Relaxed structures: Pnma Ir2Si(001) on Pnma Ca2GeO4(010)

3 cells of Ir2Si(001) on 1 of Ca2GeO4(010), with [100] along [001]; the film is strained by −0.5% and −4.8% in the plane and +4.4% along its normal. The learned potential PET-MAD placed the film on the substrate, for up to three pairs of terminations. DFT then relaxed up to 6 Å on each side of the interface, with the rest of the substrate held and the rest of the film rigid, and the same atoms of each slab alone.

The interface (24 Ca, 12 Ge, 48 Ir, 48 O and 24 Si atoms), relaxed in r2SCAN+rVV10:
156
Lattice="5.2371 0 0 0 11.3542 0 0 0 50.4" pbc="T T F"
O 3.812 9.83 7.318
Ca 4.988 0.56 7.364
O 4.711 2.891 7.776
O 4.401 6.026 8.524
O 1.135 10.409 8.619
Ge 5.043 4.382 8.735
Ca 5.108 8.162 8.74
Ge 2.886 10.291 8.726
O 1.52 4.49 8.897
O 3.558 0.561 8.998
Ca 2.704 2.634 9.134
O 3.619 9.378 10.067
Ca 2.712 5.812 10.222
O 4.139 3.944 10.251
Ca 5.197 11.231 10.523
O 1.077 7.643 10.692
O 1.396 1.783 10.777
O 3.982 1.031 12.125
Ge 2.241 1.061 12.148
Ca 5.233 3.231 12.125
O 1.18 5.205 12.062
Ge 0.38 6.785 12.086
O 3.871 6.766 12.097
Ca 2.645 8.812 12.159
O 1.508 10.787 12.158
O 1.487 1.864 13.518
O 1.132 7.541 13.518
Ca 0 0 13.81
Ca 2.619 5.677 13.81
O 4.105 3.813 14.103
O 3.75 9.49 14.103
O 3.729 0.528 15.503
Ca 2.577 2.505 15.503
O 1.386 4.622 15.503
Ge 4.877 4.583 15.503
O 4.126 6.205 15.503
Ca 0.042 8.182 15.503
O 1.232 10.299 15.503
Ge 2.979 10.26 15.503
O 4.105 3.813 16.903
O 3.75 9.49 16.903
Ca 0 0 17.195
Ca 2.619 5.677 17.195
O 1.487 1.864 17.487
O 1.132 7.541 17.487
Ge 2.258 1.094 18.887
O 4.005 1.055 18.887
Ca 5.195 3.172 18.887
O 1.111 5.149 18.887
O 3.851 6.732 18.887
Ge 0.36 6.771 18.887
Ca 2.66 8.849 18.887
O 1.508 10.826 18.887
O 1.487 1.864 20.287
O 1.132 7.541 20.287
Ca 0 0 20.58
Ca 2.619 5.677 20.58
O 4.105 3.813 20.872
O 3.75 9.49 20.872
O 1.382 4.633 22.244
Ge 4.879 4.61 22.236
O 4.169 6.246 22.197
Ca 0.052 8.227 22.232
O 3.768 0.499 22.316
Ca 2.583 2.472 22.282
O 1.243 10.297 22.288
Ge 2.988 10.259 22.288
O 4.032 3.905 23.623
O 3.724 9.423 23.674
Ca 2.634 5.834 23.819
Ca 0.007 11.231 24.136
O 1.436 1.783 24.199
O 1.125 7.638 24.277
O 1.092 5.085 25.347
Ca 5.208 3.095 25.389
O 4.009 1.197 25.513
Ge 2.3 1.134 25.623
Ge 0.373 6.678 25.555
O 3.879 6.668 25.619
Ca 2.68 8.875 25.685
O 1.645 10.879 25.76
O 1.728 2.445 26.783
O 1.384 7.291 26.915
Ca 2.666 5.022 26.979
Si 1.6 2.725 28.498
Si 1.439 7.01 28.636
Ir 4.017 3.014 28.743
Ir 3.867 10.581 28.677
Ir 3.931 6.806 28.849
Si 1.529 10.575 28.863
Ir 0.51 4.853 29.205
Ir 0.305 1.081 29.562
Ir 0.246 8.775 29.615
Ir 2.859 1.132 30.304
Ir 2.895 4.882 30.323
Ir 2.809 8.72 30.335
Si 4.031 3.019 31.18
Si 3.98 6.785 31.206
Si 3.996 10.598 31.202
Ir 1.159 6.782 31.34
Ir 1.18 3.002 31.374
Ir 1.174 10.614 31.471
Ir 4.658 8.682 32.535
Ir 4.638 1.138 32.556
Ir 4.676 4.905 32.55
Si 1.808 4.904 32.715
Si 1.814 8.671 32.739
Si 1.808 1.152 32.786
Ir 2.994 3.041 33.585
Ir 2.987 6.786 33.568
Ir 3.002 10.578 33.601
Ir 0.378 3.019 34.338
Ir 0.378 6.804 34.338
Ir 0.378 10.588 34.338
Si 4.428 1.122 35.131
Si 4.428 4.907 35.131
Si 4.428 8.692 35.131
Ir 2.043 1.126 35.365
Ir 2.043 4.91 35.365
Ir 2.043 8.695 35.365
Ir 3.787 3.017 36.53
Ir 3.787 6.801 36.53
Ir 3.787 10.586 36.53
Si 1.403 3.02 36.765
Si 1.403 6.804 36.765
Si 1.403 10.589 36.765
Ir 0.212 1.122 37.557
Ir 0.212 4.907 37.557
Ir 0.212 8.691 37.557
Ir 2.819 1.124 38.296
Ir 2.819 4.909 38.296
Ir 2.819 8.693 38.296
Si 4.026 3.016 39.072
Si 4.026 6.801 39.072
Si 4.026 10.586 39.072
Ir 1.177 3.016 39.365
Ir 1.177 6.8 39.365
Ir 1.177 10.585 39.365
Ir 4.636 1.123 40.461
Ir 4.636 4.908 40.461
Ir 4.636 8.693 40.461
Si 1.803 1.123 40.737
Si 1.803 4.908 40.737
Si 1.803 8.693 40.737
Ir 3.022 3.015 41.565
Ir 3.022 6.8 41.565
Ir 3.022 10.585 41.565
Ir 0.35 3.015 42.313
Ir 0.35 6.8 42.313
Ir 0.35 10.585 42.313
Si 4.303 1.125 42.949
Si 4.303 4.909 42.949
Si 4.303 8.694 42.949
Ir 1.942 1.122 43.179
Ir 1.942 4.907 43.179
Ir 1.942 8.692 43.179

The slab of Pnma Ca2GeO4(010) alone (24 Ca, 12 Ge and 48 O atoms), relaxed in r2SCAN+rVV10:
84
Lattice="5.2371 0 0 0 11.3542 0 0 0 33.6" pbc="T T F"
O 3.812 9.83 6.922
Ca 4.988 0.56 6.968
O 4.711 2.891 7.379
O 4.401 6.026 8.128
O 1.135 10.409 8.222
Ge 5.043 4.382 8.339
Ca 5.108 8.162 8.344
Ge 2.886 10.291 8.33
O 1.52 4.49 8.501
O 3.558 0.561 8.602
Ca 2.704 2.634 8.738
O 3.619 9.378 9.671
Ca 2.712 5.812 9.826
O 4.139 3.944 9.854
Ca 5.197 11.231 10.127
O 1.077 7.643 10.296
O 1.396 1.783 10.381
O 3.982 1.031 11.729
Ca 5.233 3.231 11.729
O 1.18 5.205 11.666
Ge 0.38 6.785 11.689
O 3.871 6.766 11.701
Ge 2.241 1.061 11.752
Ca 2.645 8.812 11.763
O 1.508 10.787 11.762
O 1.487 1.864 13.122
O 1.132 7.541 13.122
Ca 0 0 13.414
Ca 2.619 5.677 13.414
O 4.105 3.813 13.707
O 3.75 9.49 13.707
O 3.729 0.528 15.107
Ca 2.577 2.505 15.107
O 1.386 4.622 15.107
Ge 4.877 4.583 15.107
O 4.126 6.205 15.107
Ca 0.042 8.182 15.107
O 1.232 10.299 15.107
Ge 2.979 10.26 15.107
O 4.105 3.813 16.506
O 3.75 9.49 16.506
Ca 0 0 16.799
Ca 2.619 5.677 16.799
O 1.487 1.864 17.091
O 1.132 7.541 17.091
Ge 2.258 1.094 18.491
O 4.005 1.055 18.491
Ca 5.195 3.172 18.491
O 1.111 5.149 18.491
O 3.851 6.732 18.491
Ge 0.36 6.771 18.491
Ca 2.66 8.849 18.491
O 1.508 10.826 18.491
O 1.487 1.864 19.891
O 1.132 7.541 19.891
Ca 0 0 20.183
Ca 2.619 5.677 20.183
O 4.105 3.813 20.476
O 3.75 9.49 20.476
Ge 4.858 4.622 21.845
O 4.121 6.249 21.835
Ca 0.029 8.22 21.83
O 3.801 0.479 21.931
Ca 2.612 2.449 21.863
O 1.363 4.652 21.868
O 1.254 10.272 21.893
Ge 3 10.253 21.906
O 4.016 3.896 23.217
O 3.693 9.392 23.302
Ca 2.582 5.797 23.472
O 1.519 1.73 23.736
Ca 0.095 11.214 23.77
O 1.001 7.66 23.927
Ca 0.083 3.04 24.86
O 0.945 5.117 24.994
O 4.138 1.183 25.091
Ge 2.423 1.293 25.25
Ge 0.269 6.74 25.263
Ca 2.493 8.87 25.254
O 3.754 6.618 25.374
O 1.775 11.006 25.473
O 2.087 2.782 26.215
Ca 2.366 5.115 26.632
O 1.19 7.194 26.676

The strained slab of Pnma Ir2Si(001) alone (48 Ir and 24 Si atoms), relaxed in r2SCAN+rVV10:
72
Lattice="5.2371 0 0 0 11.3542 0 0 0 28" pbc="T T F"
Ir 3.874 3.034 6.764
Ir 3.874 6.819 6.765
Ir 3.874 10.603 6.765
Si 1.518 3.034 6.937
Si 1.518 6.819 6.937
Si 1.518 10.603 6.937
Ir 0.294 1.141 7.612
Ir 0.294 4.926 7.612
Ir 0.293 8.711 7.613
Ir 2.853 1.141 8.377
Ir 2.853 4.926 8.378
Ir 2.853 8.711 8.378
Si 4.052 3.034 9.203
Si 4.052 6.819 9.203
Si 4.052 10.604 9.203
Ir 1.213 3.034 9.467
Ir 1.213 6.818 9.467
Ir 1.213 10.604 9.467
Ir 4.678 1.141 10.584
Ir 4.678 4.926 10.584
Ir 4.679 8.711 10.583
Si 1.83 1.141 10.846
Si 1.83 4.926 10.846
Si 1.83 8.711 10.845
Ir 3.031 3.034 11.644
Ir 3.031 6.819 11.643
Ir 3.031 10.603 11.644
Ir 0.409 3.035 12.395
Ir 0.409 6.819 12.395
Ir 0.409 10.604 12.395
Si 4.46 1.138 13.188
Si 4.46 4.923 13.188
Si 4.46 8.708 13.188
Ir 2.075 1.141 13.422
Ir 2.075 4.926 13.422
Ir 2.075 8.711 13.422
Ir 3.818 3.032 14.587
Ir 3.818 6.817 14.587
Ir 3.818 10.602 14.587
Si 1.434 3.035 14.822
Si 1.434 6.82 14.822
Si 1.434 10.605 14.822
Ir 0.244 1.137 15.614
Ir 0.244 4.922 15.614
Ir 0.244 8.707 15.614
Ir 2.85 1.14 16.353
Ir 2.85 4.924 16.353
Ir 2.85 8.709 16.353
Si 4.057 3.032 17.129
Si 4.057 6.817 17.129
Si 4.057 10.601 17.129
Ir 1.208 3.031 17.422
Ir 1.208 6.816 17.422
Ir 1.208 10.601 17.422
Ir 4.668 1.139 18.518
Ir 4.668 4.924 18.518
Ir 4.668 8.708 18.518
Si 1.834 1.139 18.794
Si 1.834 4.924 18.794
Si 1.834 8.709 18.794
Ir 3.053 3.031 19.622
Ir 3.053 6.816 19.622
Ir 3.053 10.6 19.622
Ir 0.381 3.031 20.37
Ir 0.381 6.816 20.37
Ir 0.381 10.6 20.37
Si 4.334 1.14 21.006
Si 4.334 4.925 21.006
Si 4.334 8.71 21.006
Ir 1.974 1.138 21.236
Ir 1.974 4.923 21.236
Ir 1.974 8.707 21.236
